Relaxed point defects in TmNi2Si2 (I4/mmm)

Each is one defect in a periodic cell, named by the atoms that it adds and removes. Nearby atoms may have rearranged, and its site needn't be the most stable one. Unless it was free, the lattice is the bulk crystal's, which may come from another functional.

One interstitial H atom (HNi4Si4Tm2), relaxed in r2SCAN with the lattice free:
11
Lattice="1.9759 -1.9786 -4.6966 -1.9773 1.9688 -4.6932 3.9445 3.9388 0.0047" pbc="T T T"
Si 1.971 1.924 -8.129
Ni 1.971 0.009 -6.953
Ni 3.938 1.987 -6.987
Ni 1.964 3.939 -6.996
Si -0.006 0.024 -5.85
Tm -1.951 1.97 -4.668
Tm 1.937 1.985 -4.668
H 3.943 2.17 -3.836
Si -0.009 0.068 -3.432
Ni 1.973 0.028 -2.311
Si 1.969 1.988 -1.14
